Relaxed structures: Fm-3m CaO(100) on Immm CsS(011)

10 cells of CaO(100) on 4 of CsS(011), with [010] along [3-11]; the film is strained by +3.5% and −0.5% in the plane and −0.5% along its normal. The learned potential PET-MAD placed the film on the substrate, for up to three pairs of terminations. DFT then relaxed up to 6 Å on each side of the interface, with the rest of the substrate held and the rest of the film rigid, and the same atoms of each slab alone.

The interface (80 Ca, 32 Cs, 80 O and 32 S atoms), relaxed in r2SCAN+rVV10:
224
Lattice="-7.6976 5.7597 0 -5.1318 -11.5195 0 0 0 53.76" pbc="T T F"
Cs -5.136 -8.969 7.404
Cs -7.702 -3.21 7.404
Cs -2.57 -3.21 7.404
Cs -5.136 2.55 7.404
S -10.271 -5.458 7.906
S -5.139 -5.458 7.906
S -7.705 0.301 7.906
S -2.573 0.301 7.906
S -10.27 -4.126 9.553
S -5.139 -4.126 9.553
S -7.704 1.634 9.553
S -2.573 1.634 9.553
Cs -7.705 -6.41 10.055
Cs -10.271 -0.65 10.055
Cs -5.139 -0.65 10.055
Cs -7.705 5.11 10.055
Cs -10.264 -4.29 13.05
Cs -5.132 -4.29 13.05
Cs -7.698 1.47 13.05
Cs -2.566 1.47 13.05
S -7.698 -6.574 13.57
S -10.264 -0.815 13.57
S -5.132 -0.814 13.57
S -7.698 4.945 13.57
S -5.132 -10.994 15.194
S -7.698 -5.234 15.194
S -2.566 -5.234 15.194
S -5.132 0.526 15.194
Cs -10.264 -7.518 15.714
Cs -5.132 -7.518 15.714
Cs -7.698 -1.759 15.714
Cs -2.566 -1.759 15.714
Cs -5.132 -11.144 18.705
Cs -7.698 -5.384 18.705
Cs -2.566 -5.384 18.705
Cs -5.132 0.376 18.705
S -10.264 -7.668 19.225
S -5.132 -7.668 19.225
S -7.698 -1.909 19.225
S -2.566 -1.909 19.225
S -10.264 -6.328 20.849
S -5.132 -6.328 20.849
S -7.698 -0.569 20.849
S -2.566 -0.569 20.849
Cs -7.698 -8.613 21.368
Cs -10.264 -2.853 21.368
Cs -5.132 -2.853 21.368
Cs -7.698 2.907 21.368
Cs -5.142 -6.508 24.369
Cs -2.574 -0.751 24.36
Cs -7.791 -0.66 24.385
Cs -10.253 -6.509 24.496
S -5.233 -2.952 24.708
S -7.675 -8.742 24.778
S -7.724 2.853 24.798
S -10.267 -2.979 24.859
S -5.172 -1.711 26.412
S -7.595 -7.608 26.57
S -10.366 -1.743 26.583
Cs -5.164 -9.967 26.723
Cs -2.768 -4.066 26.716
Cs -5.052 1.642 26.708
Cs -7.668 -3.971 26.8
S -7.769 3.681 26.769
O -5.945 -9.943 29.703
Ca -7.877 -8.465 29.655
Ca -4.521 -7.884 29.715
O -7.024 -3.062 29.744
Ca -8.942 -1.587 29.683
Ca -5.588 -1.053 29.682
Ca -2.242 -0.468 29.745
O -4.184 1.001 29.686
O -9.822 -7.069 29.824
O -6.471 -6.447 29.793
O -3.133 -5.865 29.762
Ca -11.725 -5.655 29.82
Ca -5.067 -4.466 29.807
O -10.336 -3.656 29.805
O -3.623 -2.485 29.792
O -7.496 0.43 29.77
Ca -9.377 1.896 29.848
Ca -6.139 2.49 29.794
Ca -8.439 -5.092 29.864
O -8.021 3.917 29.887
Ca -5.973 -9.926 32.075
O -7.882 -8.507 32.071
O -4.55 -7.915 32.072
Ca -9.806 -7.086 32.129
Ca -6.472 -6.5 32.11
Ca -3.133 -5.909 32.105
O -11.741 -5.617 32.117
O -8.404 -5.052 32.123
O -5.069 -4.463 32.1
Ca -10.337 -3.593 32.111
Ca -7.003 -3.018 32.095
Ca -3.663 -2.443 32.11
O -8.92 -1.588 32.074
O -5.581 -1.024 32.064
O -2.257 -0.422 32.083
Ca -7.491 0.404 32.099
Ca -4.167 1.006 32.064
O -9.421 1.864 32.121
O -6.092 2.438 32.101
Ca -8.023 3.901 32.151
O -5.965 -9.94 34.476
Ca -7.89 -8.5 34.476
Ca -4.554 -7.924 34.476
O -9.814 -7.06 34.476
O -6.478 -6.484 34.476
O -3.143 -5.909 34.476
Ca -11.738 -5.621 34.476
Ca -8.403 -5.045 34.476
Ca -5.067 -4.468 34.476
O -10.327 -3.605 34.476
O -6.992 -3.029 34.476
O -3.656 -2.453 34.476
Ca -8.916 -1.589 34.476
Ca -5.58 -1.013 34.476
Ca -2.245 -0.437 34.476
O -7.505 0.427 34.476
O -4.169 1.003 34.476
Ca -9.429 1.867 34.476
Ca -6.093 2.443 34.476
O -8.018 3.883 34.476
Ca -5.965 -9.94 36.862
O -7.89 -8.5 36.862
O -4.554 -7.924 36.862
Ca -9.814 -7.06 36.862
Ca -6.478 -6.484 36.862
Ca -3.143 -5.909 36.862
O -11.738 -5.621 36.862
O -8.403 -5.045 36.862
O -5.067 -4.468 36.862
Ca -10.327 -3.605 36.862
Ca -6.992 -3.029 36.862
Ca -3.656 -2.453 36.862
O -8.916 -1.589 36.862
O -5.58 -1.013 36.862
O -2.245 -0.437 36.862
Ca -7.505 0.427 36.862
Ca -4.169 1.003 36.862
O -9.429 1.867 36.862
O -6.093 2.443 36.862
Ca -8.018 3.883 36.862
O -5.965 -9.94 39.247
Ca -7.89 -8.5 39.247
Ca -4.554 -7.924 39.247
O -9.814 -7.06 39.247
O -6.478 -6.484 39.247
O -3.143 -5.909 39.247
Ca -11.738 -5.621 39.247
Ca -8.403 -5.045 39.247
Ca -5.067 -4.468 39.247
O -10.327 -3.605 39.247
O -6.992 -3.029 39.247
O -3.656 -2.453 39.247
Ca -8.916 -1.589 39.247
Ca -5.58 -1.013 39.247
Ca -2.245 -0.437 39.247
O -7.505 0.427 39.247
O -4.169 1.003 39.247
Ca -9.429 1.867 39.247
Ca -6.093 2.443 39.247
O -8.018 3.883 39.247
Ca -5.965 -9.94 41.632
O -7.89 -8.5 41.632
O -4.554 -7.924 41.632
Ca -9.814 -7.06 41.632
Ca -6.478 -6.484 41.632
Ca -3.143 -5.909 41.632
O -11.738 -5.621 41.632
O -8.403 -5.045 41.632
O -5.067 -4.468 41.632
Ca -10.327 -3.605 41.632
Ca -6.992 -3.029 41.632
Ca -3.656 -2.453 41.632
O -8.916 -1.589 41.632
O -5.58 -1.013 41.632
O -2.245 -0.437 41.632
Ca -7.505 0.427 41.632
Ca -4.169 1.003 41.632
O -9.429 1.867 41.632
O -6.093 2.443 41.632
Ca -8.018 3.883 41.632
O -5.966 -9.942 44.001
Ca -7.887 -8.5 44.008
Ca -4.551 -7.924 44.008
O -9.815 -7.062 44.001
O -6.48 -6.486 44.001
O -3.144 -5.91 44.001
Ca -11.736 -5.62 44.008
Ca -8.4 -5.044 44.008
Ca -5.065 -4.468 44.008
O -10.328 -3.606 44.001
O -6.993 -3.03 44.001
O -3.657 -2.454 44.001
Ca -8.913 -1.588 44.008
Ca -5.578 -1.012 44.008
Ca -2.242 -0.436 44.008
O -7.506 0.426 44.001
O -4.17 1.002 44.001
Ca -9.427 1.868 44.008
Ca -6.091 2.444 44.008
O -8.019 3.882 44.001
O -7.89 -8.504 46.326
O -4.554 -7.928 46.326
O -11.739 -5.624 46.326
O -8.403 -5.048 46.326
O -5.067 -4.472 46.326
O -8.916 -1.592 46.326
O -5.581 -1.016 46.326
O -2.245 -0.44 46.326
O -9.429 1.864 46.326
O -6.094 2.44 46.326
Ca -5.963 -9.943 46.352
Ca -9.812 -7.063 46.352
Ca -6.476 -6.487 46.352
Ca -3.141 -5.911 46.352
Ca -10.325 -3.607 46.352
Ca -6.99 -3.031 46.352
Ca -3.654 -2.455 46.352
Ca -7.503 0.425 46.352
Ca -4.167 1.001 46.352
Ca -8.016 3.881 46.352

The strained slab of Fm-3m CaO(100) alone (80 Ca and 80 O atoms), relaxed in r2SCAN+rVV10:
160
Lattice="-7.6976 5.7597 0 -5.1318 -11.5195 0 0 0 30.24" pbc="T T F"
Ca -7.891 -8.496 6.832
Ca -4.555 -7.92 6.832
Ca -11.739 -5.616 6.832
Ca -8.404 -5.04 6.832
Ca -5.068 -4.464 6.832
Ca -1.733 -3.888 6.832
Ca -8.917 -1.584 6.832
Ca -5.581 -1.008 6.832
Ca -2.246 -0.433 6.832
Ca -6.095 2.447 6.832
O -5.967 -9.936 6.851
O -9.816 -7.056 6.851
O -6.48 -6.48 6.851
O -3.144 -5.904 6.851
O -10.329 -3.601 6.851
O -6.993 -3.025 6.851
O -3.658 -2.449 6.851
O -7.506 0.431 6.851
O -4.171 1.007 6.851
O -8.02 3.887 6.851
Ca -5.967 -9.936 9.171
O -7.891 -8.496 9.162
O -4.556 -7.92 9.162
Ca -9.816 -7.056 9.171
Ca -6.48 -6.48 9.171
Ca -3.144 -5.904 9.171
O -11.74 -5.616 9.162
O -8.404 -5.04 9.162
O -5.069 -4.464 9.162
O -1.733 -3.888 9.162
Ca -10.329 -3.6 9.171
Ca -6.993 -3.024 9.171
Ca -3.657 -2.448 9.171
O -8.917 -1.584 9.162
O -5.582 -1.008 9.162
O -2.246 -0.432 9.162
Ca -7.506 0.432 9.171
Ca -4.171 1.008 9.171
O -6.095 2.448 9.162
Ca -8.019 3.888 9.171
O -5.967 -9.935 11.543
Ca -7.891 -8.495 11.543
Ca -4.556 -7.919 11.543
O -9.816 -7.055 11.543
O -6.48 -6.479 11.543
O -3.144 -5.903 11.543
Ca -11.74 -5.615 11.543
Ca -8.404 -5.039 11.543
Ca -5.069 -4.463 11.543
Ca -1.733 -3.887 11.543
O -10.329 -3.599 11.543
O -6.993 -3.023 11.543
O -3.658 -2.447 11.543
Ca -8.917 -1.584 11.543
Ca -5.582 -1.008 11.543
Ca -2.246 -0.432 11.543
O -7.506 0.432 11.543
O -4.171 1.008 11.543
Ca -6.095 2.448 11.543
O -8.02 3.888 11.543
Ca -5.967 -9.935 13.928
O -7.891 -8.495 13.928
O -4.556 -7.919 13.928
Ca -9.816 -7.055 13.928
Ca -6.48 -6.479 13.928
Ca -3.144 -5.903 13.928
O -11.74 -5.615 13.928
O -8.404 -5.039 13.928
O -5.069 -4.463 13.928
O -1.733 -3.887 13.928
Ca -10.329 -3.599 13.928
Ca -6.993 -3.023 13.928
Ca -3.658 -2.447 13.928
O -8.917 -1.584 13.928
O -5.582 -1.008 13.928
O -2.246 -0.432 13.928
Ca -7.506 0.432 13.928
Ca -4.171 1.008 13.928
O -6.095 2.448 13.928
Ca -8.02 3.888 13.928
O -5.967 -9.935 16.313
Ca -7.891 -8.495 16.313
Ca -4.556 -7.919 16.313
O -9.816 -7.055 16.313
O -6.48 -6.479 16.313
O -3.144 -5.903 16.313
Ca -11.74 -5.615 16.313
Ca -8.404 -5.039 16.313
Ca -5.069 -4.463 16.313
Ca -1.733 -3.887 16.313
O -10.329 -3.599 16.313
O -6.993 -3.023 16.313
O -3.658 -2.447 16.313
Ca -8.917 -1.584 16.313
Ca -5.582 -1.008 16.313
Ca -2.246 -0.432 16.313
O -7.506 0.432 16.313
O -4.171 1.008 16.313
Ca -6.095 2.448 16.313
O -8.02 3.888 16.313
Ca -5.967 -9.935 18.698
O -7.891 -8.495 18.698
O -4.556 -7.919 18.698
Ca -9.816 -7.055 18.698
Ca -6.48 -6.479 18.698
Ca -3.144 -5.903 18.698
O -11.74 -5.615 18.698
O -8.404 -5.039 18.698
O -5.069 -4.463 18.698
O -1.733 -3.887 18.698
Ca -10.329 -3.599 18.698
Ca -6.993 -3.023 18.698
Ca -3.658 -2.447 18.698
O -8.917 -1.584 18.698
O -5.582 -1.008 18.698
O -2.246 -0.432 18.698
Ca -7.506 0.432 18.698
Ca -4.171 1.008 18.698
O -6.095 2.448 18.698
Ca -8.02 3.888 18.698
O -5.968 -9.936 21.067
Ca -7.889 -8.495 21.075
Ca -4.553 -7.919 21.075
O -9.817 -7.057 21.067
O -6.481 -6.481 21.067
O -3.146 -5.905 21.067
Ca -11.738 -5.615 21.075
Ca -8.402 -5.039 21.075
Ca -5.066 -4.463 21.075
Ca -1.731 -3.887 21.075
O -10.33 -3.601 21.067
O -6.994 -3.025 21.067
O -3.659 -2.449 21.067
Ca -8.915 -1.583 21.075
Ca -5.579 -1.007 21.075
Ca -2.244 -0.431 21.075
O -7.508 0.431 21.067
O -4.172 1.007 21.067
Ca -6.093 2.449 21.075
O -8.021 3.887 21.067
Ca -5.965 -9.938 23.418
O -7.891 -8.499 23.392
O -4.556 -7.923 23.392
Ca -9.813 -7.058 23.418
Ca -6.478 -6.482 23.418
Ca -3.142 -5.906 23.418
O -11.74 -5.619 23.392
O -8.405 -5.043 23.392
O -5.069 -4.467 23.392
O -1.733 -3.891 23.392
Ca -10.327 -3.602 23.418
Ca -6.991 -3.026 23.418
Ca -3.655 -2.45 23.418
O -8.918 -1.587 23.392
O -5.582 -1.011 23.392
O -2.247 -0.435 23.392
Ca -7.504 0.43 23.418
Ca -4.169 1.006 23.418
O -6.095 2.445 23.392
Ca -8.017 3.886 23.418
